Relaxed surfaces of F7Al2Zr2S2 (I4/mmm)

Miller indices refer to the conventional cell with roughly a = 3.7 Å, c = 28.3 Å. A slab's termination, or an adsorbate's site, needn't be the most stable one. Unless it was free, the lattice is the bulk crystal's, which may come from another functional.

A (110) slab (10 Al, 35 F, 10 S and 10 Zr atoms), relaxed in r2SCAN:
65
Lattice="5.1127 0 0 -2.5564 13.8087 0 0 0 27.7818" pbc="T T F"
F 0.078 1.609 7.234
F 2.635 12.199 7.234
S 2.635 5.566 8.531
S 0.079 8.243 8.531
F 0.086 3.59 8.73
F 2.642 10.218 8.73
Al 0.073 1.777 8.871
Al 2.63 12.032 8.871
Zr 0.079 5.688 9.006
Zr 2.636 8.121 9.006
F 0.052 0 9.183
F 1.413 1.876 9.996
F 3.845 1.903 9.993
F -1.143 11.932 9.996
F 1.289 11.905 9.993
F 2.65 0 11.23
Zr 2.63 5.76 11.188
Zr 0.074 8.049 11.188
Al 2.632 1.814 11.341
Al 0.076 11.994 11.341
F 2.619 3.592 11.367
S 0.073 5.384 11.406
S 2.63 8.425 11.406
F 0.063 10.217 11.367
F 1.35 1.735 12.593
F 3.917 1.76 12.591
F 1.361 12.048 12.591
F -1.206 12.073 12.593
F 0.056 0 13.891
Al 0.077 1.787 13.891
F 0.091 3.542 13.891
S 2.637 5.467 13.891
Zr 0.081 5.745 13.891
Zr 2.638 8.064 13.891
S 0.08 8.342 13.891
F 2.647 10.266 13.891
Al 2.633 12.022 13.891
F 1.35 1.735 15.189
F 3.917 1.76 15.191
F 1.361 12.048 15.191
F -1.206 12.073 15.189
Al 2.632 1.814 16.441
F 2.619 3.592 16.415
S 0.073 5.384 16.375
S 2.63 8.425 16.375
F 0.063 10.217 16.415
Al 0.076 11.994 16.441
F 2.65 0 16.552
Zr 2.63 5.76 16.593
Zr 0.074 8.049 16.593
F 1.413 1.876 17.786
F 3.845 1.903 17.789
F -1.143 11.932 17.786
F 1.289 11.905 17.789
F 0.052 0 18.599
Zr 0.079 5.688 18.776
Zr 2.636 8.121 18.776
Al 0.073 1.777 18.911
Al 2.63 12.032 18.911
F 0.086 3.59 19.051
F 2.642 10.218 19.051
S 2.635 5.566 19.251
S 0.079 8.243 19.251
F 0.078 1.609 20.548
F 2.635 12.199 20.548

A (110) slab (10 Al, 35 F, 10 S and 10 Zr atoms), relaxed in r2SCAN with the first 26 atoms held:
65
Lattice="5.1127 0 0 -2.5564 13.8087 0 0 0 26.5036" pbc="T T F"
F 1.278 1.795 11.335
F 3.835 1.795 11.335
F -1.278 12.014 11.335
F 1.278 12.014 11.335
F 0 0 12.613
Al 0 1.796 12.613
F 0 3.588 12.613
S 2.556 5.414 12.613
Zr 0 5.741 12.613
Zr 2.556 8.068 12.613
S 0 8.395 12.613
F 2.556 10.22 12.613
Al 2.556 12.013 12.613
F 1.278 1.795 13.891
F 3.835 1.795 13.891
F -1.278 12.014 13.891
F 1.278 12.014 13.891
F 2.556 0 15.169
Al 2.556 1.796 15.169
F 2.556 3.588 15.169
S 0 5.414 15.169
Zr 2.556 5.741 15.169
Zr 0 8.068 15.169
S 2.556 8.395 15.169
F 0 10.22 15.169
Al 0 12.013 15.169
F 0 0 7.082
F 0 3.325 7.057
F 2.556 10.484 7.057
S 2.556 5.491 7.247
S 0 8.317 7.247
Al 0 1.746 7.659
Zr 0 5.793 7.664
Zr 2.556 8.015 7.664
Al 2.556 12.063 7.659
F 1.317 1.65 8.737
F 3.796 1.65 8.737
F -1.239 12.159 8.737
F 1.239 12.159 8.737
F 2.556 3.526 9.908
Zr 2.556 5.784 9.919
Zr 0 8.025 9.919
F 0 10.282 9.908
F 2.556 0 10.113
Al 2.556 1.801 10.148
S 0 5.331 10.078
S 2.556 8.477 10.078
Al 0 12.008 10.148
F 1.24 1.886 16.356
F 3.872 1.886 16.356
F -1.316 11.922 16.356
F 1.316 11.922 16.356
F 0 0 17.494
Zr 0 5.596 17.565
Zr 2.556 8.213 17.565
F 0 3.699 17.72
F 2.556 10.11 17.72
Al 0 1.71 17.821
Al 2.556 12.099 17.821
S 2.556 5.605 17.888
S 0 8.204 17.888
F 1.274 1.922 18.9
F 3.839 1.922 18.9
F -1.283 11.887 18.9
F 1.283 11.887 18.9

A (001) slab (4 Al, 14 F, 4 S and 4 Zr atoms), relaxed in r2SCAN with the first 12 atoms held:
26
Lattice="5.1127 0 0 0 5.1127 0 0 0 28.8087" pbc="T T F"
Al 0 0 12.884
F 1.278 1.278 12.883
F 3.835 1.278 12.883
Al 2.556 2.556 12.884
F 1.278 3.835 12.883
F 3.835 3.835 12.883
F 0 0 14.677
F 2.556 2.556 14.677
S 2.556 0 16.503
S 0 2.556 16.503
Zr 0 0 16.829
Zr 2.556 2.556 16.829
F 0 0 7.465
Al 0 0 9.127
F 1.317 1.317 9.228
F 3.796 1.317 9.228
F 1.317 3.796 9.228
F 3.796 3.796 9.228
Al 2.556 2.556 9.416
F 0 0 11.024
F 2.556 2.556 11.136
Zr 2.556 0 19.013
Zr 0 2.556 19.315
S 0 0 19.519
S 2.556 2.556 19.52
F 0 2.556 21.248
